Relaxed structures from a DFT study of BOC(CF3)(CHC(CF3)(O)) adsorbed on Rh(111)

They can include metastable forms and reference structures, such as a clean host or a free molecule. Learned potentials proposed many of the starting structures, and made any amorphous part.

A slab (BC5F6HO2Rh100), relaxed in rev-vdW-DF2 with the first 50 atoms held:
115
Lattice="13.4753 0 0 -6.7377 11.67 0 0 0 25" pbc="T T F"
Rh 0 1.556 6
Rh 2.695 1.556 6
Rh 5.39 1.556 6
Rh 8.085 1.556 6
Rh 10.78 1.556 6
Rh -1.347 3.89 6
Rh 1.348 3.89 6
Rh 4.043 3.89 6
Rh 6.738 3.89 6
Rh 9.433 3.89 6
Rh -2.695 6.224 6
Rh 0 6.224 6
Rh 2.695 6.224 6
Rh 5.39 6.224 6
Rh 8.085 6.224 6
Rh -4.043 8.558 6
Rh -1.347 8.558 6
Rh 1.348 8.558 6
Rh 4.043 8.558 6
Rh 6.738 8.558 6
Rh -5.39 10.892 6
Rh -2.695 10.892 6
Rh 0 10.892 6
Rh 2.695 10.892 6
Rh 5.39 10.892 6
Rh 1.348 0.778 8.2
Rh 4.043 0.778 8.2
Rh 6.738 0.778 8.2
Rh 9.433 0.778 8.2
Rh 12.128 0.778 8.2
Rh 0 3.112 8.2
Rh 2.695 3.112 8.2
Rh 5.39 3.112 8.2
Rh 8.085 3.112 8.2
Rh 10.78 3.112 8.2
Rh -1.347 5.446 8.2
Rh 1.348 5.446 8.2
Rh 4.043 5.446 8.2
Rh 6.738 5.446 8.2
Rh 9.433 5.446 8.2
Rh -2.695 7.78 8.2
Rh 0 7.78 8.2
Rh 2.695 7.78 8.2
Rh 5.39 7.78 8.2
Rh 8.085 7.78 8.2
Rh -4.043 10.114 8.2
Rh -1.347 10.114 8.2
Rh 1.348 10.114 8.2
Rh 4.043 10.114 8.2
Rh 6.738 10.114 8.2
Rh 6.753 2.338 10.33
Rh -2.686 9.329 10.332
Rh 0.004 0.002 10.363
Rh 2.694 0.031 10.381
Rh 5.391 0.023 10.393
Rh 8.073 0 10.369
Rh -1.336 2.33 10.363
Rh 1.369 2.325 10.394
Rh 4.035 2.335 10.366
Rh 9.435 2.33 10.358
Rh 0.009 4.661 10.364
Rh 2.693 4.666 10.353
Rh 5.378 4.663 10.367
Rh 8.058 4.652 10.401
Rh 10.78 4.662 10.356
Rh -1.348 7.002 10.359
Rh 1.345 7.003 10.362
Rh 4.039 7 10.357
Rh 6.734 6.999 10.357
Rh 9.427 6.991 10.354
Rh -5.385 9.343 10.36
Rh -0.008 9.344 10.367
Rh 2.689 9.338 10.362
Rh 5.39 9.337 10.357
Rh 4.039 11.668 10.362
Rh 0.01 1.543 12.542
Rh 5.455 1.606 12.531
Rh 8.143 1.55 12.519
Rh 10.802 1.554 12.53
Rh -1.345 3.886 12.53
Rh 1.335 3.898 12.523
Rh 9.456 3.891 12.53
Rh -2.696 6.213 12.527
Rh -0.001 6.217 12.528
Rh 2.687 6.241 12.525
Rh 8.082 6.221 12.528
Rh 5.393 6.264 12.521
Rh -4.048 8.529 12.526
Rh -1.353 8.524 12.528
Rh 1.336 8.569 12.537
Rh 4.038 8.564 12.524
Rh 6.738 8.559 12.527
Rh -2.768 10.812 12.503
Rh -5.412 10.88 12.538
Rh 2.684 10.885 12.535
Rh 5.381 10.885 12.529
Rh 4.024 3.941 12.582
Rh 6.759 3.884 12.596
Rh -0.012 10.876 12.668
Rh 2.74 1.528 12.851
B 5.214 0.028 13.89
O 5.781 2.866 14.302
C 4.547 3.424 14.531
C 3.375 2.543 14.727
C 3.369 1.113 14.867
O 4.572 0.378 15.055
H 2.511 3.057 15.158
F 5.588 5.458 15.296
F -4.673 10.882 15.506
C 4.617 4.552 15.57
F 1.142 1.185 15.726
F 3.442 5.223 15.668
C 2.316 0.512 15.794
F 4.892 4.039 16.794
F 2.738 0.562 17.078

A slab (BC5F6HO2Rh100), relaxed in rev-vdW-DF2 with the first 50 atoms held:
115
Lattice="13.4753 0 0 -6.7377 11.67 0 0 0 25" pbc="T T F"
Rh 0 1.556 6
Rh 2.695 1.556 6
Rh 5.39 1.556 6
Rh 8.085 1.556 6
Rh 10.78 1.556 6
Rh -1.347 3.89 6
Rh 1.348 3.89 6
Rh 4.043 3.89 6
Rh 6.738 3.89 6
Rh 9.433 3.89 6
Rh -2.695 6.224 6
Rh 0 6.224 6
Rh 2.695 6.224 6
Rh 5.39 6.224 6
Rh 8.085 6.224 6
Rh -4.043 8.558 6
Rh -1.347 8.558 6
Rh 1.348 8.558 6
Rh 4.043 8.558 6
Rh 6.738 8.558 6
Rh -5.39 10.892 6
Rh -2.695 10.892 6
Rh 0 10.892 6
Rh 2.695 10.892 6
Rh 5.39 10.892 6
Rh 1.348 0.778 8.2
Rh 4.043 0.778 8.2
Rh 6.738 0.778 8.2
Rh 9.433 0.778 8.2
Rh 12.128 0.778 8.2
Rh 0 3.112 8.2
Rh 2.695 3.112 8.2
Rh 5.39 3.112 8.2
Rh 8.085 3.112 8.2
Rh 10.78 3.112 8.2
Rh -1.347 5.446 8.2
Rh 1.348 5.446 8.2
Rh 4.043 5.446 8.2
Rh 6.738 5.446 8.2
Rh 9.433 5.446 8.2
Rh -2.695 7.78 8.2
Rh 0 7.78 8.2
Rh 2.695 7.78 8.2
Rh 5.39 7.78 8.2
Rh 8.085 7.78 8.2
Rh -4.043 10.114 8.2
Rh -1.347 10.114 8.2
Rh 1.348 10.114 8.2
Rh 4.043 10.114 8.2
Rh 6.738 10.114 8.2
Rh 4.024 2.337 10.323
Rh -0.009 9.324 10.332
Rh 0.004 0.002 10.362
Rh 2.706 0.001 10.372
Rh 5.392 0.004 10.362
Rh 8.086 0.018 10.365
Rh 10.776 0.006 10.36
Rh 1.344 2.333 10.36
Rh 6.751 2.338 10.363
Rh 9.414 2.347 10.405
Rh 12.115 2.331 10.364
Rh -0.009 4.665 10.357
Rh 2.698 4.669 10.358
Rh 5.413 4.654 10.396
Rh 8.076 4.663 10.381
Rh 10.757 4.656 10.389
Rh -1.354 7 10.358
Rh 1.348 6.998 10.353
Rh 4.046 6.996 10.359
Rh 6.738 6.998 10.357
Rh 9.43 7.001 10.361
Rh -5.387 9.34 10.36
Rh -2.69 9.346 10.366
Rh 2.692 9.34 10.36
Rh 5.39 9.337 10.355
Rh 10.785 1.539 12.535
Rh -0.005 1.557 12.53
Rh 2.669 1.572 12.524
Rh 5.342 1.652 12.478
Rh -1.334 3.886 12.528
Rh 1.343 3.897 12.53
Rh 4.022 3.905 12.529
Rh -2.684 6.231 12.524
Rh 0.006 6.219 12.527
Rh 2.694 6.228 12.525
Rh 5.384 6.244 12.527
Rh 8.086 6.276 12.52
Rh -1.343 8.531 12.526
Rh 1.355 8.535 12.525
Rh -4.022 8.585 12.534
Rh 4.05 8.553 12.528
Rh 6.739 8.573 12.523
Rh 0.069 10.82 12.511
Rh -5.369 10.897 12.536
Rh 2.717 10.877 12.53
Rh 5.403 10.891 12.527
Rh 9.437 3.895 12.595
Rh 8.04 1.492 12.673
Rh -2.664 10.908 12.675
Rh 6.745 3.891 12.786
B 5.601 0.147 13.874
O 9.014 4.121 14.574
C 7.374 1.508 14.674
C 6.88 2.916 14.749
C 7.706 4.096 14.771
O 6.243 0.613 14.985
H 5.9 3.016 15.227
F 7.78 6.433 15.305
F 9.628 1.685 15.534
F 1.922 11.406 15.621
C 8.439 1.072 15.698
C 7.229 5.246 15.674
F 5.883 5.402 15.678
F 7.615 5.007 16.946
F 8.019 1.34 16.961

A slab (BC5F6HO2Rh100), relaxed in rev-vdW-DF2 with the first 50 atoms held:
115
Lattice="13.4753 0 0 -6.7377 11.67 0 0 0 25" pbc="T T F"
Rh 0 1.556 6
Rh 2.695 1.556 6
Rh 5.39 1.556 6
Rh 8.085 1.556 6
Rh 10.78 1.556 6
Rh -1.347 3.89 6
Rh 1.348 3.89 6
Rh 4.043 3.89 6
Rh 6.738 3.89 6
Rh 9.433 3.89 6
Rh -2.695 6.224 6
Rh 0 6.224 6
Rh 2.695 6.224 6
Rh 5.39 6.224 6
Rh 8.085 6.224 6
Rh -4.043 8.558 6
Rh -1.347 8.558 6
Rh 1.348 8.558 6
Rh 4.043 8.558 6
Rh 6.738 8.558 6
Rh -5.39 10.892 6
Rh -2.695 10.892 6
Rh 0 10.892 6
Rh 2.695 10.892 6
Rh 5.39 10.892 6
Rh 1.348 0.778 8.2
Rh 4.043 0.778 8.2
Rh 6.738 0.778 8.2
Rh 9.433 0.778 8.2
Rh 12.128 0.778 8.2
Rh 0 3.112 8.2
Rh 2.695 3.112 8.2
Rh 5.39 3.112 8.2
Rh 8.085 3.112 8.2
Rh 10.78 3.112 8.2
Rh -1.347 5.446 8.2
Rh 1.348 5.446 8.2
Rh 4.043 5.446 8.2
Rh 6.738 5.446 8.2
Rh 9.433 5.446 8.2
Rh -2.695 7.78 8.2
Rh 0 7.78 8.2
Rh 2.695 7.78 8.2
Rh 5.39 7.78 8.2
Rh 8.085 7.78 8.2
Rh -4.043 10.114 8.2
Rh -1.347 10.114 8.2
Rh 1.348 10.114 8.2
Rh 4.043 10.114 8.2
Rh 6.738 10.114 8.2
Rh -1.354 11.658 10.332
Rh 0.004 0.005 10.357
Rh 2.699 0.015 10.359
Rh 8.081 0.006 10.36
Rh 10.781 0.003 10.354
Rh -1.342 2.338 10.359
Rh 1.354 2.347 10.379
Rh 4.044 2.344 10.376
Rh 6.73 2.341 10.373
Rh 9.429 2.336 10.36
Rh -2.692 4.667 10.363
Rh 0.015 4.657 10.384
Rh 2.684 4.663 10.368
Rh 5.388 4.661 10.388
Rh 8.083 4.669 10.355
Rh -4.036 6.999 10.358
Rh -1.323 6.985 10.397
Rh 1.345 6.998 10.351
Rh 4.021 6.983 10.396
Rh 6.733 6.998 10.353
Rh -5.387 9.338 10.353
Rh -2.693 9.332 10.357
Rh -0.003 9.339 10.356
Rh 2.694 9.338 10.353
Rh 5.39 9.335 10.351
Rh -0.009 1.539 12.534
Rh 2.681 1.511 12.528
Rh 8.108 1.553 12.535
Rh 10.781 1.552 12.525
Rh -1.381 3.868 12.521
Rh 9.418 3.894 12.529
Rh -2.696 6.226 12.526
Rh 8.083 6.223 12.527
Rh 5.426 6.287 12.525
Rh -4.043 8.556 12.525
Rh -1.356 8.569 12.527
Rh 1.342 8.619 12.517
Rh 4.054 8.593 12.522
Rh 6.753 8.578 12.522
Rh -5.386 10.883 12.525
Rh -2.693 10.891 12.523
Rh -0.008 10.906 12.523
Rh 2.702 10.903 12.523
Rh 5.393 10.895 12.525
Rh 5.412 1.513 12.568
Rh 6.743 3.879 12.63
Rh 0.007 6.255 12.584
Rh 2.667 6.307 12.551
Rh 1.349 3.817 12.716
Rh 4.046 4.024 12.658
B 5.272 2.924 13.989
O 1.259 5.988 14.331
C 1.221 4.671 14.647
C 2.381 3.809 14.728
C 3.806 4.193 14.739
H 2.196 2.832 15.186
O 4.683 3.119 15.207
F -1.096 4.875 15.294
F 3.589 6.541 15.37
F 5.568 5.643 15.468
C 0.094 4.325 15.632
C 4.243 5.387 15.611
F -0.091 2.988 15.751
F 0.418 4.803 16.857
F 4.028 5.074 16.911

A slab (BC5F6HO2Rh100), relaxed in rev-vdW-DF2 with the first 50 atoms held:
115
Lattice="13.4753 0 0 -6.7377 11.67 0 0 0 25" pbc="T T F"
Rh 0 1.556 6
Rh 2.695 1.556 6
Rh 5.39 1.556 6
Rh 8.085 1.556 6
Rh 10.78 1.556 6
Rh -1.347 3.89 6
Rh 1.348 3.89 6
Rh 4.043 3.89 6
Rh 6.738 3.89 6
Rh 9.433 3.89 6
Rh -2.695 6.224 6
Rh 0 6.224 6
Rh 2.695 6.224 6
Rh 5.39 6.224 6
Rh 8.085 6.224 6
Rh -4.043 8.558 6
Rh -1.347 8.558 6
Rh 1.348 8.558 6
Rh 4.043 8.558 6
Rh 6.738 8.558 6
Rh -5.39 10.892 6
Rh -2.695 10.892 6
Rh 0 10.892 6
Rh 2.695 10.892 6
Rh 5.39 10.892 6
Rh 1.348 0.778 8.2
Rh 4.043 0.778 8.2
Rh 6.738 0.778 8.2
Rh 9.433 0.778 8.2
Rh 12.128 0.778 8.2
Rh 0 3.112 8.2
Rh 2.695 3.112 8.2
Rh 5.39 3.112 8.2
Rh 8.085 3.112 8.2
Rh 10.78 3.112 8.2
Rh -1.347 5.446 8.2
Rh 1.348 5.446 8.2
Rh 4.043 5.446 8.2
Rh 6.738 5.446 8.2
Rh 9.433 5.446 8.2
Rh -2.695 7.78 8.2
Rh 0 7.78 8.2
Rh 2.695 7.78 8.2
Rh 5.39 7.78 8.2
Rh 8.085 7.78 8.2
Rh -4.043 10.114 8.2
Rh -1.347 10.114 8.2
Rh 1.348 10.114 8.2
Rh 4.043 10.114 8.2
Rh 6.738 10.114 8.2
Rh -5.385 9.331 10.345
Rh -1.349 2.336 10.356
Rh 1.347 2.336 10.353
Rh 4.043 2.341 10.354
Rh 6.738 2.344 10.359
Rh 9.431 2.339 10.359
Rh 0 4.676 10.356
Rh 2.696 4.683 10.364
Rh 5.394 4.678 10.37
Rh 8.076 4.676 10.365
Rh 10.776 4.673 10.361
Rh -1.349 7.003 10.361
Rh 1.353 7.017 10.386
Rh 4.051 7.003 10.362
Rh 6.735 7.003 10.377
Rh 9.426 7.009 10.361
Rh -2.693 9.334 10.362
Rh 0.02 9.326 10.39
Rh 2.703 9.333 10.371
Rh 5.366 9.32 10.38
Rh -4.041 11.668 10.354
Rh -1.343 11.667 10.354
Rh 1.352 11.668 10.359
Rh 4.042 11.667 10.358
Rh 6.734 11.662 10.357
Rh 2.69 1.548 12.522
Rh 5.391 1.547 12.524
Rh 0 1.562 12.524
Rh 8.084 1.56 12.527
Rh 10.785 1.572 12.525
Rh 4.032 3.846 12.52
Rh -1.347 3.891 12.525
Rh 1.336 3.871 12.521
Rh 6.742 3.864 12.528
Rh 9.432 3.896 12.53
Rh -2.703 6.227 12.534
Rh -0.028 6.212 12.531
Rh 2.664 6.182 12.545
Rh -4.02 8.578 12.534
Rh -1.354 8.557 12.529
Rh 6.758 8.646 12.546
Rh -5.378 10.905 12.53
Rh -2.692 10.901 12.525
Rh -0.009 10.905 12.522
Rh 2.701 10.936 12.522
Rh 5.398 10.912 12.531
Rh 8.116 6.221 12.619
Rh 1.336 8.58 12.616
Rh 5.36 6.165 12.656
Rh 4.03 8.562 12.674
B 6.801 7.116 13.934
H 2.871 6.499 14.549
C 3.751 7.202 14.466
O 1.926 8.729 14.576
C 5.008 6.471 14.726
C 3.247 8.569 14.673
O 6.186 7.169 15.163
F 3.815 4.461 15.321
F 5.201 9.71 15.546
F 5.982 4.481 15.624
C 4.877 5.252 15.646
F 3.292 10.762 15.586
C 3.87 9.542 15.689
F 4.685 5.659 16.921
F 3.647 9.087 16.945
